Relaxed structures from a DFT study of these cases:
- W on Co's site in CoSi (P213)
- W on Si's site in CoSi (P213)

They can include metastable forms and reference structures, such as a clean host or a free molecule. Learned potentials proposed many of the starting structures, and made any amorphous part.

A periodic cell (Co107Si108W), relaxed in r2SCAN:
216
Lattice="13.1487 0 0 0 13.1487 0 0 0 13.1487" pbc="T T T"
W 0.605 0.605 0.605
Co 5.041 0.63 0.642
Co 9.38 0.629 0.645
Co 0.642 5.041 0.63
Co 5.027 5.023 0.638
Co 9.399 5.026 0.638
Co 0.645 9.38 0.629
Co 5.034 9.392 0.637
Co 9.402 9.397 0.637
Si 1.537 2.945 0.688
Si 5.895 2.88 0.687
Si 10.248 2.884 0.688
Si 1.514 7.257 0.684
Si 5.894 7.256 0.686
Si 10.272 7.256 0.684
Si 1.55 11.537 0.717
Si 5.899 11.634 0.688
Si 10.261 11.633 0.693
Si 2.945 0.688 1.537
Si 7.257 0.684 1.514
Si 2.884 5.076 1.511
Si 7.261 5.069 1.508
Si 11.64 5.073 1.502
Si 2.894 9.433 1.511
Si 7.262 9.444 1.507
Si 11.639 9.435 1.502
Si 11.537 0.717 1.55
Co 3.767 2.849 1.557
Co 8.122 2.832 1.558
Co 12.481 2.848 1.574
Co 3.753 7.21 1.556
Co 8.129 7.211 1.554
Co 12.512 7.211 1.554
Co 3.777 11.569 1.575
Co 8.122 11.585 1.558
Co 12.496 11.555 1.613
Co 10.318 3.75 2.834
Co 1.557 3.767 2.849
Co 5.942 3.75 2.836
Co 1.558 8.122 2.832
Co 5.94 8.121 2.832
Co 10.317 8.122 2.829
Co 1.574 12.481 2.848
Co 5.941 12.508 2.838
Si 0.688 1.537 2.945
Si 5.076 1.511 2.884
Si 9.433 1.511 2.894
Si 0.687 5.895 2.88
Si 5.072 5.889 2.88
Si 9.452 5.889 2.878
Si 0.688 10.248 2.884
Si 5.082 10.26 2.884
Si 9.448 10.263 2.879
Co 10.292 12.501 2.855
Si 3.702 3.702 3.702
Si 8.079 3.701 3.703
Si 12.455 3.711 3.71
Co 7.215 5.937 3.748
Co 11.592 5.941 3.747
Si 3.703 8.079 3.701
Si 8.082 8.078 3.699
Si 12.461 8.079 3.7
Co 2.834 10.318 3.75
Co 7.214 10.313 3.749
Co 11.585 10.316 3.748
Si 3.71 12.455 3.711
Si 8.074 12.459 3.706
Si 12.455 12.477 3.704
Co 2.849 1.557 3.767
Co 7.21 1.556 3.753
Co 11.569 1.575 3.777
Co 2.836 5.942 3.75
Co 0.63 0.642 5.041
Co 5.023 0.638 5.027
Co 9.392 0.637 5.034
Co 0.638 5.027 5.023
Co 5.024 5.024 5.024
Co 9.402 5.025 5.024
Co 0.638 9.399 5.026
Co 5.024 9.402 5.025
Co 9.404 9.401 5.024
Si 1.511 2.884 5.076
Si 5.889 2.88 5.072
Si 10.26 2.884 5.082
Si 1.508 7.261 5.069
Si 5.891 7.259 5.07
Si 10.27 7.26 5.069
Si 1.502 11.64 5.073
Si 5.891 11.639 5.073
Si 10.268 11.641 5.077
Si 2.88 0.687 5.895
Si 7.256 0.686 5.894
Si 11.634 0.688 5.899
Co 3.75 2.836 5.942
Co 8.121 2.832 5.94
Co 12.508 2.838 5.941
Si 2.88 5.072 5.889
Si 7.259 5.07 5.891
Si 11.639 5.073 5.891
Co 3.748 7.215 5.937
Co 8.127 7.213 5.936
Co 12.51 7.214 5.935
Si 7.26 9.449 5.891
Si 2.878 9.452 5.889
Si 11.642 9.45 5.888
Co 3.747 11.592 5.941
Co 8.123 11.593 5.941
Co 12.507 11.597 5.938
Co 5.937 3.748 7.215
Co 10.313 3.749 7.214
Co 1.556 3.753 7.21
Co 1.554 8.129 7.211
Co 5.936 8.127 7.213
Co 10.317 8.128 7.21
Co 1.554 12.512 7.211
Co 5.935 12.51 7.214
Co 10.311 12.508 7.214
Si 0.684 1.514 7.257
Si 5.069 1.508 7.261
Si 9.444 1.507 7.262
Si 0.686 5.894 7.256
Si 5.07 5.891 7.259
Si 9.449 5.891 7.26
Si 0.684 10.272 7.256
Si 5.069 10.27 7.26
Si 9.447 10.268 7.258
Co 2.832 1.558 8.122
Co 7.211 1.554 8.129
Co 11.585 1.558 8.122
Si 3.701 3.703 8.079
Si 8.078 3.699 8.082
Si 12.459 3.706 8.074
Co 2.832 5.94 8.121
Co 7.213 5.936 8.127
Co 11.593 5.941 8.123
Si 3.699 8.082 8.078
Si 8.079 8.079 8.079
Si 12.462 8.08 8.075
Co 2.829 10.317 8.122
Co 7.21 10.317 8.128
Co 11.591 10.313 8.121
Si 3.7 12.461 8.079
Si 8.075 12.462 8.08
Si 12.455 12.463 8.074
Co 0.629 0.645 9.38
Co 5.026 0.638 9.399
Co 9.397 0.637 9.402
Si 1.511 2.894 9.433
Si 10.263 2.879 9.448
Co 0.637 5.034 9.392
Co 5.025 5.024 9.402
Co 9.401 5.024 9.404
Si 1.507 7.262 9.444
Si 5.891 7.26 9.449
Si 10.268 7.258 9.447
Co 0.637 9.402 9.397
Co 5.024 9.404 9.401
Co 9.4 9.4 9.4
Si 1.502 11.639 9.435
Si 10.26 11.637 9.439
Si 5.889 2.878 9.452
Si 5.888 11.642 9.45
Si 2.884 0.688 10.248
Si 7.256 0.684 10.272
Si 11.633 0.693 10.261
Co 3.75 2.834 10.318
Co 8.122 2.829 10.317
Co 12.501 2.855 10.292
Si 2.884 5.082 10.26
Si 7.26 5.069 10.27
Si 11.641 5.077 10.268
Co 3.749 7.214 10.313
Co 8.128 7.21 10.317
Co 12.508 7.214 10.311
Si 2.879 9.448 10.263
Si 7.258 9.447 10.268
Si 11.637 9.439 10.26
Co 3.748 11.585 10.316
Co 8.121 11.591 10.313
Co 12.501 11.577 10.291
Si 0.717 1.55 11.537
Si 5.073 1.502 11.64
Si 9.435 1.502 11.639
Co 5.941 3.747 11.592
Co 10.316 3.748 11.585
Co 1.575 3.777 11.569
Si 0.688 5.899 11.634
Si 5.073 5.891 11.639
Si 9.45 5.888 11.642
Co 1.558 8.122 11.585
Co 5.941 8.123 11.593
Co 10.313 8.121 11.591
Si 0.693 10.261 11.633
Si 5.077 10.268 11.641
Si 9.439 10.26 11.637
Co 1.613 12.496 11.555
Co 5.938 12.507 11.597
Co 10.291 12.501 11.577
Si 12.394 12.394 12.394
Co 2.848 1.574 12.481
Co 7.211 1.554 12.512
Co 11.555 1.613 12.496
Si 3.711 3.71 12.455
Si 8.079 3.7 12.461
Si 12.477 3.704 12.455
Co 2.838 5.941 12.508
Co 7.214 5.935 12.51
Co 11.597 5.938 12.507
Si 3.706 8.074 12.459
Si 8.08 8.075 12.462
Si 12.463 8.074 12.455
Co 2.855 10.292 12.501
Co 7.214 10.311 12.508
Co 11.577 10.291 12.501
Si 3.704 12.455 12.477
Si 8.074 12.455 12.463

A periodic cell (Co108Si107W), relaxed in r2SCAN:
216
Lattice="13.1487 0 0 0 13.1487 0 0 0 13.1487" pbc="T T T"
Co 0.626 0.626 0.626
Co 5.022 0.638 0.633
Co 9.399 0.638 0.636
Si 1.473 2.86 0.647
Co 0.633 5.022 0.638
Co 5.024 5.012 0.649
Co 9.405 5.023 0.638
Co 0.636 9.399 0.638
Co 5.023 9.405 0.64
Co 9.402 9.405 0.64
Si 5.898 2.868 0.663
Si 10.267 2.875 0.679
Si 1.502 7.257 0.684
Si 5.889 7.261 0.688
Si 10.271 7.261 0.684
Si 1.497 11.629 0.677
Si 5.889 11.641 0.684
Si 10.267 11.64 0.683
Si 2.86 0.647 1.473
Si 7.257 0.684 1.502
Si 11.629 0.677 1.497
Co 3.706 2.794 1.497
Co 12.49 2.821 1.538
Si 2.862 5.058 1.495
Si 7.269 5.074 1.502
Si 11.638 5.067 1.502
Co 12.502 7.218 1.548
Si 2.875 9.449 1.502
Si 7.259 9.453 1.506
Si 11.639 9.451 1.504
Co 3.742 11.588 1.545
Co 12.504 11.592 1.549
Co 8.126 2.829 1.554
Co 3.739 7.213 1.555
Co 8.128 7.216 1.558
Co 8.124 11.597 1.554
Co 1.497 3.706 2.794
Co 5.954 3.726 2.827
Co 10.317 3.743 2.827
Co 1.554 8.126 2.829
Co 5.937 8.131 2.837
Co 10.319 8.129 2.83
Co 1.538 12.49 2.821
Co 5.93 12.513 2.83
Co 10.313 12.508 2.829
Si 0.647 1.473 2.86
Si 5.058 1.495 2.862
Si 9.449 1.502 2.875
Si 0.663 5.898 2.868
Si 5.1 5.913 2.878
Si 9.458 5.892 2.875
Si 0.679 10.267 2.875
Si 5.069 10.277 2.875
Si 9.449 10.274 2.877
Co 2.794 1.497 3.706
Co 11.588 1.545 3.742
Co 7.213 1.555 3.739
W 3.739 3.739 3.739
Si 8.104 3.698 3.7
Si 12.452 3.693 3.693
Co 11.598 5.936 3.744
Co 2.827 5.954 3.726
Si 3.7 8.104 3.698
Si 8.09 8.089 3.7
Si 12.462 8.083 3.697
Co 2.827 10.317 3.743
Co 7.21 10.321 3.746
Co 11.592 10.316 3.744
Si 3.693 12.452 3.693
Si 8.078 12.466 3.697
Si 12.456 12.456 3.697
Co 7.23 5.942 3.751
Co 0.638 0.633 5.022
Co 5.012 0.649 5.024
Co 9.405 0.64 5.023
Co 0.649 5.024 5.012
Co 9.416 5.026 5.025
Co 0.638 9.405 5.023
Co 5.025 9.416 5.026
Co 9.408 9.411 5.024
Si 1.495 2.862 5.058
Si 5.913 2.878 5.1
Si 10.277 2.875 5.069
Co 5.123 5.123 5.123
Si 1.502 7.269 5.074
Si 5.924 7.306 5.083
Si 10.28 7.267 5.07
Si 1.502 11.638 5.067
Si 10.271 11.645 5.068
Si 5.888 11.652 5.068
Si 2.868 0.663 5.898
Si 7.261 0.688 5.889
Si 11.641 0.684 5.889
Co 8.131 2.837 5.937
Co 12.513 2.83 5.93
Si 2.878 5.1 5.913
Si 7.306 5.083 5.924
Si 11.652 5.068 5.888
Co 3.751 7.23 5.942
Co 8.147 7.233 5.944
Co 12.514 7.213 5.937
Si 2.875 9.458 5.892
Si 7.267 9.463 5.896
Si 11.644 9.454 5.89
Co 3.744 11.598 5.936
Co 8.127 11.604 5.935
Co 12.509 11.597 5.935
Co 3.726 2.827 5.954
Co 1.555 3.739 7.213
Co 10.321 3.746 7.21
Co 5.942 3.751 7.23
Co 1.558 8.128 7.216
Co 5.944 8.147 7.233
Co 10.325 8.132 7.217
Co 1.548 12.502 7.218
Co 5.937 12.514 7.213
Co 10.318 12.511 7.213
Si 0.684 1.502 7.257
Si 5.074 1.502 7.269
Si 9.453 1.506 7.259
Si 0.688 5.889 7.261
Si 5.083 5.924 7.306
Si 9.463 5.896 7.267
Si 0.684 10.271 7.261
Si 5.07 10.28 7.267
Si 9.453 10.276 7.262
Co 2.829 1.554 8.126
Co 7.216 1.558 8.128
Co 11.597 1.554 8.124
Si 3.698 3.7 8.104
Si 8.089 3.7 8.09
Si 12.466 3.697 8.078
Co 2.837 5.937 8.131
Co 7.233 5.944 8.147
Co 11.604 5.935 8.127
Si 3.7 8.09 8.089
Si 8.089 8.089 8.089
Si 12.466 8.081 8.082
Co 2.83 10.319 8.129
Co 7.217 10.325 8.132
Co 11.597 10.319 8.128
Si 3.697 12.462 8.083
Si 8.082 12.466 8.081
Si 12.461 12.462 8.08
Co 0.638 0.636 9.399
Co 5.023 0.638 9.405
Co 9.405 0.64 9.402
Si 1.502 2.875 9.449
Si 10.274 2.877 9.449
Co 0.64 5.023 9.405
Co 5.026 5.025 9.416
Co 9.411 5.024 9.408
Co 0.64 9.402 9.405
Co 5.024 9.408 9.411
Co 9.408 9.408 9.408
Si 5.892 2.875 9.458
Si 1.506 7.259 9.453
Si 5.896 7.267 9.463
Si 10.276 7.262 9.453
Si 1.504 11.639 9.451
Si 5.89 11.644 9.454
Si 10.272 11.643 9.451
Si 2.875 0.679 10.267
Si 7.261 0.684 10.271
Si 11.64 0.683 10.267
Co 3.743 2.827 10.317
Co 8.129 2.83 10.319
Co 12.508 2.829 10.313
Si 2.875 5.069 10.277
Si 7.267 5.07 10.28
Si 11.645 5.068 10.271
Co 3.746 7.21 10.321
Co 8.132 7.217 10.325
Co 12.511 7.213 10.318
Si 2.877 9.449 10.274
Si 7.262 9.453 10.276
Si 11.643 9.451 10.272
Co 3.744 11.592 10.316
Co 8.128 11.597 10.319
Co 12.509 11.594 10.316
Si 0.677 1.497 11.629
Si 5.067 1.502 11.638
Si 9.451 1.504 11.639
Co 1.545 3.742 11.588
Co 5.936 3.744 11.598
Co 10.316 3.744 11.592
Si 0.684 5.889 11.641
Si 9.454 5.89 11.644
Co 1.554 8.124 11.597
Co 5.935 8.127 11.604
Co 10.319 8.128 11.597
Si 0.683 10.267 11.64
Si 5.068 10.271 11.645
Si 9.451 10.272 11.643
Co 1.549 12.504 11.592
Co 5.935 12.509 11.597
Co 10.316 12.509 11.594
Si 5.068 5.888 11.652
Co 2.821 1.538 12.49
Co 7.218 1.548 12.502
Co 11.592 1.549 12.504
Si 3.693 3.693 12.452
Si 8.083 3.697 12.462
Si 12.456 3.697 12.456
Co 2.83 5.93 12.513
Co 7.213 5.937 12.514
Co 11.597 5.935 12.509
Si 3.697 8.078 12.466
Si 8.081 8.082 12.466
Si 12.462 8.08 12.461
Co 2.829 10.313 12.508
Co 7.213 10.318 12.511
Co 11.594 10.316 12.509
Si 3.697 12.456 12.456
Si 8.08 12.461 12.462
Si 12.457 12.457 12.457
